Relaxed structures: In0.5Ga0.5As/In0.4375Al0.5625As0.875Sb0.125 on InP(001)

Each layer is strained to the substrate's lattice, and an alloy is one quasirandom cell.

A superlattice of the two layers (Al13As44Ga12In23Sb4), relaxed in r2SCAN:
96
Lattice="8.3226 0 0 0 8.3226 0 0 0 35.3069" pbc="T T T"
In 8.285 0.045 0.725
Ga 4.153 4.185 0.684
Ga 4.186 8.29 0.656
Ga 8.321 4.125 0.756
As 2.095 4.142 2.043
As 2.202 0.016 2.091
As 6.217 4.243 2.086
As 6.107 8.228 2.19
In 6.179 2.11 3.628
In 2.114 6.22 3.612
Ga 6.195 6.198 3.586
In 2.152 2.101 3.654
As 8.204 6.243 4.99
As 8.321 2.069 5.114
As 4.271 6.138 5.12
As 4.174 2.183 5.288
Ga 4.206 4.212 6.648
In 8.287 4.197 6.617
In 8.276 8.277 6.629
In 4.203 8.274 6.653
As 2.183 4.273 8.038
As 6.147 4.17 8.154
As 2.073 8.211 8.151
As 6.246 0.004 8.269
In 2.115 2.114 9.543
Ga 2.119 6.207 9.542
Ga 6.207 2.118 9.563
Ga 6.217 6.217 9.553
As 0.003 6.146 10.848
As 8.218 2.183 10.953
As 4.171 6.244 10.955
As 4.268 2.075 11.059
Ga 4.206 4.194 12.349
Ga 8.28 4.203 12.33
Ga 4.203 8.287 12.382
In 8.292 8.289 12.368
As 2.077 4.17 13.602
As 2.188 0.001 13.766
As 6.247 4.263 13.763
As 6.144 8.217 13.885
In 2.106 2.15 15.24
In 6.226 2.116 15.292
In 2.118 6.181 15.255
Ga 6.206 6.199 15.287
As 8.235 6.21 16.675
As 0.028 2.102 16.804
As 4.254 6.109 16.787
As 4.142 2.221 16.857
In 4.127 8.316 18.209
Al 4.182 4.175 18.314
In 0.057 8.273 18.265
In 8.295 4.202 18.361
As 2.209 4.267 19.767
As 6.104 4.145 19.854
As 2.119 8.229 19.863
Sb 6.227 0.03 19.963
In 2.123 2.114 21.304
Al 6.095 6.116 21.306
Al 2.231 6.22 21.254
Al 6.203 2.224 21.394
Sb 0.005 6.129 22.669
As 8.234 2.211 22.756
As 4.164 6.229 22.813
As 4.255 2.096 22.872
Al 4.192 4.166 24.211
Al 4.211 8.319 24.205
In 8.253 0.066 24.253
Al 8.283 4.092 24.29
As 2.095 4.141 25.483
As 2.192 0.014 25.584
As 6.218 4.156 25.68
As 6.107 0.003 25.792
In 2.128 2.123 27.109
Al 6.2 2.113 27.117
In 2.119 6.196 27.078
Al 6.207 6.208 27.098
As 8.233 2.097 28.506
As 8.227 6.218 28.479
As 4.26 2.209 28.611
As 4.265 6.115 28.598
In 4.156 0.005 30.008
In 0.021 8.303 30.035
Al 4.201 4.157 30.089
In 8.269 4.174 30.115
As 2.198 4.227 31.5
As 6.105 4.137 31.648
As 2.105 8.253 31.605
Sb 6.233 0.028 31.791
Al 2.219 6.209 32.955
In 2.113 2.113 33.09
Al 6.1 6.099 33.105
Al 6.204 2.231 33.206
Sb 0.035 6.127 34.426
As 4.122 6.216 34.542
As 8.239 2.209 34.564
As 4.239 2.099 34.659
